Relaxed crystal structures

BaGa2Ge2O8 (C2/c), relaxed in r2SCAN+rVV10:
{"group": "C2/c", "cell": {"a": 13.779, "b": 13.504, "c": 8.882, "beta": 101.17}, "sites": [["Ba", "8f", 0.1826, 0.2494, 0.2073], ["Ga", "8f", 0.0761, 0.1268, 0.5236], ["Ga", "8f", 0.1342, 0.4322, 0.8835], ["Ge", "8f", 0.0768, 0.3654, 0.516], ["Ge", "8f", 0.1424, 0.0701, 0.8946], ["O", "8f", 0.0503, 0.3727, 0.9931], ["O", "8f", 0.0575, 0.1195, 0.9978], ["O", "8f", 0.1017, 0.2483, 0.4486], ["O", "8f", 0.1204, 0.4349, 0.3766], ["O", "8f", 0.1313, 0.0574, 0.3837], ["O", "8f", 0.1471, 0.3782, 0.7002], ["O", "8f", 0.1467, 0.1248, 0.7187], ["O", "8f", 0.2484, 0.3791, 0.9975]]}

Ba2TiGe2O8 (P4bm), relaxed in r2SCAN+rVV10:
{"group": "P4bm", "cell": {"a": 8.74, "c": 5.305}, "sites": [["Ba", "4c", 0.328, 0.828, 0], ["Ti", "2a", 0, 0, 0.5542], ["Ge", "4c", 0.1318, 0.6318, 0.5193], ["O", "2b", 0, 0.5, 0.6584], ["O", "4c", 0.1264, 0.6264, 0.1972], ["O", "8d", 0.3018, 0.5807, 0.6688], ["O", "2a", 0, 0, 0.2357]]}

BaGa2Ge2O8 (P21/c), relaxed in r2SCAN+rVV10:
{"group": "P2_1/a", "cell": {"a": 9.205, "b": 9.896, "c": 8.826, "beta": 90.21}, "sites": [["Ba", "4e", 0.3833, 0.091, 0.2497], ["Ga", "4e", 0.2662, 0.4216, 0.0691], ["Ge", "4e", 0.2604, 0.4179, 0.4358], ["Ge", "4e", 0.0615, 0.1972, 0.9365], ["Ga", "4e", 0.0582, 0.1932, 0.5743], ["O", "4e", 0.2059, 0.0941, -0.002], ["O", "4e", 0.2022, 0.0814, 0.5021], ["O", "4e", 0.1194, 0.3664, 0.9395], ["O", "4e", 0.1228, 0.3687, 0.5621], ["O", "4e", 0.426, 0.3142, 0.0742], ["O", "4e", 0.4109, 0.3121, 0.434], ["O", "4e", -0.0043, 0.1451, 0.7614], ["O", "4e", 0.1792, 0.4067, 0.2559]]}

GeB4O8 (C2/c), relaxed in r2SCAN+rVV10:
{"group": "C2/c", "cell": {"a": 13.235, "b": 4.434, "c": 10.047, "beta": 112.35}, "sites": [["Ge", "4e", 0, 0.2532, 0.25], ["B", "8f", 0.1469, 0.396, 0.5226], ["B", "8f", 0.8527, 0.106, 0.3752], ["O", "8f", 0.0767, 0.4913, 0.3908], ["O", "8f", 0.9225, 0.0147, 0.3123], ["O", "8f", 0.1787, 0.097, 0.5461], ["O", "8f", 0.8188, 0.403, 0.3665]]}

GeB4O8 (Ccce), relaxed in r2SCAN+rVV10:
{"group": "Ccce", "origin": 2, "cell": {"a": 4.47, "b": 14.906, "c": 9.973}, "sites": [["Ge", "4a", 0, 0.25, 0.25], ["B", "16i", 0.1492, 0.1293, 0.049], ["O", "16i", 0.1437, 0.1011, 0.4588], ["O", "16i", 0.2381, 0.1868, 0.1482]]}

KAlGe3O8 (P42/m), relaxed in r2SCAN+rVV10:
{"group": "P4_2/m", "cell": {"a": 9.668, "c": 5.74}, "sites": [["K", "2e", 0, 0, 0.25], ["K", "2b", 0.5, 0.5, 0], ["Al", "4j", 0.3513, 0.1649, 0], ["Ge", "4j", 0.836, 0.3487, 0], ["Ge", "8k", 0.8497, 0.6674, 0.2501], ["O", "4j", 0.1529, 0.2025, 0], ["O", "4j", 0.8027, 0.1506, 0], ["O", "8k", 0.6549, 0.7034, 0.2532], ["O", "4j", 0.5436, 0.1643, 0], ["O", "4j", 0.8327, 0.5412, 0], ["O", "8k", 0.0406, 0.6634, 0.2497]]}

KAlGe3O8 (P-3m1), relaxed in r2SCAN+rVV10:
{"group": "P-3m1", "cell": {"a": 5.675, "c": 6.488}, "sites": [["K", "1b", 0, 0, 0.5], ["Al", "1a", 0, 0, 0], ["Ge", "3e", 0.5, 0, 0], ["O", "6i", 0.1673, 0.8327, 0.1489], ["O", "2d", "1/3", "2/3", 0.8469]]}

CsAlGe3O8 (P-3m1), relaxed in r2SCAN+rVV10:
{"group": "P-3m1", "cell": {"a": 5.683, "c": 7.205}, "sites": [["Cs", "1b", 0, 0, 0.5], ["Al", "1a", 0, 0, 0], ["Ge", "3e", 0.5, 0, 0], ["O", "6i", 0.1678, 0.8322, 0.1334], ["O", "2d", "1/3", "2/3", 0.8608]]}

RbAlGe3O8 (P-1), relaxed in r2SCAN+rVV10:
{"group": "P-1", "cell": {"a": 7.021, "b": 16.778, "c": 5.69, "alpha": 85.11, "beta": 78.38, "gamma": 85.86}, "sites": [["Rb", "2i", 0.5068, 0.0757, 0.7318], ["Rb", "2i", 0.5208, 0.2901, 0.1799], ["Al", "2i", 0.0056, 0.0725, 0.8581], ["Al", "2i", 0.03, 0.3702, 0.2754], ["Ge", "2i", 0.0131, 0.0725, 0.3506], ["Ge", "2i", 0.0213, 0.2205, 0.0643], ["Ge", "2i", 0.0173, 0.221, 0.5659], ["Ge", "2i", 0.0325, 0.3699, 0.7743], ["Ge", "2i", 0.6872, 0.494, 0.0771], ["Ge", "2i", 0.6856, 0.4917, 0.5834], ["O", "2i", 0.1467, 0.0186, 0.0853], ["O", "2i", 0.148, 0.0177, 0.5822], ["O", "2i", 0.1669, 0.1658, 0.2923], ["O", "2i", 0.1568, 0.1664, 0.7942], ["O", "2i", 0.1633, 0.3133, 0.0038], ["O", "2i", 0.1622, 0.313, 0.509], ["O", "2i", 0.2148, 0.4483, 0.2104], ["O", "2i", 0.2118, 0.4494, 0.7089], ["O", "2i", 0.8722, 0.1277, 0.1283], ["O", "2i", 0.8763, 0.1272, 0.6206], ["O", "2i", 0.8841, 0.2716, 0.3351], ["O", "2i", 0.8779, 0.2728, 0.838], ["O", "2i", 0.8882, 0.4157, 0.0482], ["O", "2i", 0.8896, 0.416, 0.5495], ["O", "2i", 0.5587, 0.4421, 0.3736], ["O", "2i", 0.5557, 0.4405, 0.8775]]}

RbAlGe3O8 (P42/m), relaxed in r2SCAN+rVV10:
{"group": "P4_2/m", "cell": {"a": 9.732, "c": 5.773}, "sites": [["Rb", "2e", 0, 0, 0.25], ["Rb", "2b", 0.5, 0.5, 0], ["Al", "4j", 0.3506, 0.164, 0], ["Ge", "4j", 0.8368, 0.3481, 0], ["Ge", "8k", 0.8491, 0.6664, 0.2501], ["O", "4j", 0.154, 0.2054, 0], ["O", "4j", 0.7998, 0.1517, 0], ["O", "8k", 0.6561, 0.706, 0.2532], ["O", "4j", 0.5429, 0.1646, 0], ["O", "4j", 0.8325, 0.5403, 0], ["O", "8k", 0.0397, 0.6637, 0.2495]]}

CsAlGe3O8 (P-1), relaxed in r2SCAN+rVV10:
{"group": "P-1", "cell": {"a": 7.239, "b": 26.529, "c": 5.683, "alpha": 87.01, "beta": 101.11, "gamma": 86.32}, "sites": [["Cs", "2i", 0.5104, 0.0651, 0.7454], ["Cs", "2i", 0.5152, 0.2209, 0.4269], ["Cs", "2i", 0.5218, 0.3592, 0.9039], ["Al", "2i", 0.011, 0.0454, 0.8683], ["Al", "2i", 0.0134, 0.2326, 0.3185], ["Al", "2i", 0.0332, 0.4202, 0.7773], ["Ge", "2i", 0.0053, 0.0454, 0.362], ["Ge", "2i", 0.0123, 0.1391, 0.0924], ["Ge", "2i", 0.0127, 0.1391, 0.5923], ["Ge", "2i", 0.0206, 0.2325, 0.8215], ["Ge", "2i", 0.0245, 0.3256, 0.0497], ["Ge", "2i", 0.0196, 0.3259, 0.5464], ["Ge", "2i", 0.0342, 0.4201, 0.278], ["Ge", "2i", 0.6838, 0.4954, 0.4194], ["Ge", "2i", 0.6847, 0.4966, 0.9244], ["O", "2i", 0.138, 0.0115, 0.1591], ["O", "2i", 0.1428, 0.0113, 0.6544], ["O", "2i", 0.1529, 0.105, 0.3855], ["O", "2i", 0.1472, 0.1056, 0.884], ["O", "2i", 0.1505, 0.1974, 0.1102], ["O", "2i", 0.1517, 0.1974, 0.6132], ["O", "2i", 0.1568, 0.2907, 0.3405], ["O", "2i", 0.1657, 0.2901, 0.8422], ["O", "2i", 0.16, 0.3834, 0.0708], ["O", "2i", 0.1587, 0.3833, 0.5643], ["O", "2i", 0.2198, 0.467, 0.3137], ["O", "2i", 0.2233, 0.4663, 0.813], ["O", "2i", 0.8734, 0.0813, 0.0745], ["O", "2i", 0.8756, 0.0809, 0.5715], ["O", "2i", 0.8778, 0.1729, 0.3013], ["O", "2i", 0.8722, 0.1736, 0.7985], ["O", "2i", 0.8832, 0.2665, 0.0254], ["O", "2i", 0.884, 0.2664, 0.5322], ["O", "2i", 0.8847, 0.3587, 0.2558], ["O", "2i", 0.892, 0.358, 0.7588], ["O", "2i", 0.8944, 0.4497, 0.4852], ["O", "2i", 0.8935, 0.4496, 0.9865], ["O", "2i", 0.5613, 0.4629, 0.1481], ["O", "2i", 0.5643, 0.4638, 0.6508]]}

CsAlGe2O6 (I41/a), relaxed in r2SCAN+rVV10:
{"group": "I4_1/a", "origin": 2, "cell": {"a": 13.673, "c": 14.376}, "sites": [["Cs", "16f", 0.3653, 0.3633, 0.1239], ["Ge", "16f", 0.0609, 0.3901, 0.1726], ["Al", "16f", 0.1639, 0.6098, 0.131], ["Ge", "16f", 0.3908, 0.644, 0.084], ["O", "16f", 0.1275, 0.3161, 0.0954], ["O", "16f", 0.0907, 0.5072, 0.143], ["O", "16f", 0.1433, 0.6854, 0.2276], ["O", "16f", 0.1116, 0.6736, 0.038], ["O", "16f", 0.2872, 0.5802, 0.1173], ["O", "16f", 0.4784, 0.6188, 0.1714]]}

K2Ge2TeO8 (C2/m), relaxed in r2SCAN+rVV10:
{"group": "C2/m", "cell": {"a": 10.356, "b": 5.745, "c": 7.012, "beta": 120.29}, "sites": [["K", "4i", 0.1424, 0, 0.4577], ["Te", "2b", 0, 0.5, 0], ["Ge", "4e", 0.25, 0.25, 0], ["O", "4i", 0.8642, 0, 0.1544], ["O", "8j", 0.1472, 0.2678, 0.1654], ["O", "4i", 0.4018, 0, 0.1845]]}

CsAlGe3O8 (P-1), relaxed in r2SCAN:
{"group": "P-1", "cell": {"a": 7.287, "b": 26.605, "c": 5.693, "alpha": 87.02, "beta": 101.05, "gamma": 86.5}, "sites": [["Cs", "2i", 0.5103, 0.0653, 0.7464], ["Cs", "2i", 0.5143, 0.2209, 0.4244], ["Cs", "2i", 0.52, 0.3596, 0.903], ["Al", "2i", 0.0107, 0.0454, 0.8682], ["Al", "2i", 0.0128, 0.2325, 0.3184], ["Al", "2i", 0.0317, 0.4203, 0.7769], ["Ge", "2i", 0.0052, 0.0454, 0.362], ["Ge", "2i", 0.012, 0.1391, 0.0923], ["Ge", "2i", 0.0123, 0.1391, 0.5922], ["Ge", "2i", 0.0197, 0.2325, 0.8211], ["Ge", "2i", 0.0227, 0.3256, 0.0492], ["Ge", "2i", 0.0178, 0.3259, 0.5459], ["Ge", "2i", 0.0328, 0.4202, 0.2775], ["Ge", "2i", 0.6839, 0.4954, 0.4194], ["Ge", "2i", 0.6847, 0.4967, 0.9244], ["O", "2i", 0.1368, 0.0117, 0.1588], ["O", "2i", 0.1415, 0.0115, 0.654], ["O", "2i", 0.1515, 0.1052, 0.3852], ["O", "2i", 0.1458, 0.1057, 0.8835], ["O", "2i", 0.1487, 0.1976, 0.1096], ["O", "2i", 0.1499, 0.1976, 0.6128], ["O", "2i", 0.1544, 0.2909, 0.3398], ["O", "2i", 0.163, 0.2904, 0.8414], ["O", "2i", 0.1568, 0.3836, 0.0698], ["O", "2i", 0.1555, 0.3835, 0.5635], ["O", "2i", 0.2193, 0.467, 0.3135], ["O", "2i", 0.2231, 0.4663, 0.8129], ["O", "2i", 0.8744, 0.0812, 0.0749], ["O", "2i", 0.8766, 0.0808, 0.5717], ["O", "2i", 0.8785, 0.1727, 0.3016], ["O", "2i", 0.8729, 0.1734, 0.7986], ["O", "2i", 0.8834, 0.2663, 0.0254], ["O", "2i", 0.884, 0.2662, 0.5322], ["O", "2i", 0.8841, 0.3585, 0.2555], ["O", "2i", 0.8912, 0.3578, 0.7587], ["O", "2i", 0.8936, 0.4497, 0.4848], ["O", "2i", 0.8928, 0.4496, 0.9864], ["O", "2i", 0.5614, 0.4632, 0.1481], ["O", "2i", 0.5647, 0.4642, 0.6508]]}

CsAlGe3O8 (P-1), relaxed in r2SCAN+rVV10:
{"group": "P-1", "cell": {"a": 7.215, "b": 16.736, "c": 5.686, "alpha": 85.11, "beta": 78.73, "gamma": 85.89}, "sites": [["Cs", "2i", 0.505, 0.0786, 0.7309], ["Cs", "2i", 0.515, 0.2795, 0.1846], ["Al", "2i", 0.0041, 0.0729, 0.8585], ["Al", "2i", 0.0279, 0.3726, 0.2753], ["Ge", "2i", 0.0114, 0.0729, 0.351], ["Ge", "2i", 0.0159, 0.222, 0.0652], ["Ge", "2i", 0.0134, 0.2225, 0.5668], ["Ge", "2i", 0.0289, 0.3723, 0.7747], ["Ge", "2i", 0.685, 0.4945, 0.0777], ["Ge", "2i", 0.684, 0.4924, 0.5834], ["O", "2i", 0.141, 0.0193, 0.0865], ["O", "2i", 0.1425, 0.0183, 0.5835], ["O", "2i", 0.1588, 0.1669, 0.2934], ["O", "2i", 0.1483, 0.1682, 0.7967], ["O", "2i", 0.1537, 0.315, 0.0054], ["O", "2i", 0.1534, 0.3148, 0.5115], ["O", "2i", 0.2195, 0.447, 0.2094], ["O", "2i", 0.2159, 0.4481, 0.7083], ["O", "2i", 0.8725, 0.1282, 0.128], ["O", "2i", 0.879, 0.1279, 0.6198], ["O", "2i", 0.8847, 0.2732, 0.3354], ["O", "2i", 0.8777, 0.2744, 0.8367], ["O", "2i", 0.8889, 0.4188, 0.0473], ["O", "2i", 0.8903, 0.4191, 0.5485], ["O", "2i", 0.561, 0.4426, 0.3733], ["O", "2i", 0.5579, 0.441, 0.8764]]}

CsAlGe3O8 (P42/m), relaxed in r2SCAN+rVV10:
{"group": "P4_2/m", "cell": {"a": 9.812, "c": 5.87}, "sites": [["Cs", "2e", 0, 0, 0.25], ["Cs", "2b", 0.5, 0.5, 0], ["Al", "4j", 0.3497, 0.1627, 0], ["Ge", "4j", 0.8382, 0.347, 0], ["Ge", "8k", 0.8483, 0.6649, 0.2501], ["O", "4j", 0.1559, 0.21, 0], ["O", "4j", 0.7956, 0.1533, 0], ["O", "8k", 0.6579, 0.7099, 0.2536], ["O", "4j", 0.5417, 0.1647, 0], ["O", "4j", 0.8327, 0.5388, 0], ["O", "8k", 0.0385, 0.6639, 0.249]]}

CsAlGe3O8 (P-1), relaxed in r2SCAN+rVV10:
{"group": "P-1", "cell": {"a": 7.245, "b": 12.454, "c": 11.41, "alpha": 110.08, "beta": 78.71, "gamma": 92.73}, "sites": [["Cs", "2i", 0.5043, 0.1882, 0.3245], ["Cs", "2i", 0.5051, 0.1665, 0.6318], ["Cs", "2i", 0.5085, 0.1746, 1.0083], ["Al", "2i", 0.005, 0.1063, 0.7263], ["Al", "2i", 0.0214, 0.3211, 0.4309], ["Al", "2i", 0.6809, 0.491, 0.1616], ["Ge", "2i", 0.0052, 0.1056, 0.974], ["Ge", "2i", 0.0021, 0.1056, 0.2294], ["Ge", "2i", 0.0067, 0.1054, 0.4767], ["Ge", "2i", 0.0234, 0.3199, 0.6781], ["Ge", "2i", 0.0238, 0.3218, 0.9299], ["Ge", "2i", 0.018, 0.3215, 0.1817], ["Ge", "2i", 0.683, 0.4912, 0.4101], ["Ge", "2i", 0.6805, 0.4895, 0.6608], ["Ge", "2i", 0.6771, 0.4904, 0.913], ["O", "2i", 0.1406, 0.0301, 0.0564], ["O", "2i", 0.1396, 0.0303, 0.3055], ["O", "2i", 0.1413, 0.0287, 0.5546], ["O", "2i", 0.1424, 0.0293, 0.8076], ["O", "2i", 0.1468, 0.2391, 0.0097], ["O", "2i", 0.1442, 0.2384, 0.2562], ["O", "2i", 0.1496, 0.2387, 0.5085], ["O", "2i", 0.1445, 0.2424, 0.762], ["O", "2i", 0.2126, 0.4259, 0.1955], ["O", "2i", 0.2136, 0.4282, 0.4462], ["O", "2i", 0.2115, 0.4275, 0.6963], ["O", "2i", 0.2106, 0.4291, 0.9479], ["O", "2i", 0.8708, 0.1771, 0.1434], ["O", "2i", 0.8724, 0.1776, 0.3962], ["O", "2i", 0.8809, 0.1801, 0.6449], ["O", "2i", 0.8794, 0.1792, 0.8949], ["O", "2i", 0.8836, 0.3824, 0.0956], ["O", "2i", 0.8812, 0.3821, 0.3456], ["O", "2i", 0.8842, 0.3841, 0.596], ["O", "2i", 0.8833, 0.3844, 0.8461], ["O", "2i", 0.5533, 0.4168, 0.0242], ["O", "2i", 0.5528, 0.4179, 0.2766], ["O", "2i", 0.5537, 0.4146, 0.5232], ["O", "2i", 0.5582, 0.4174, 0.7742]]}
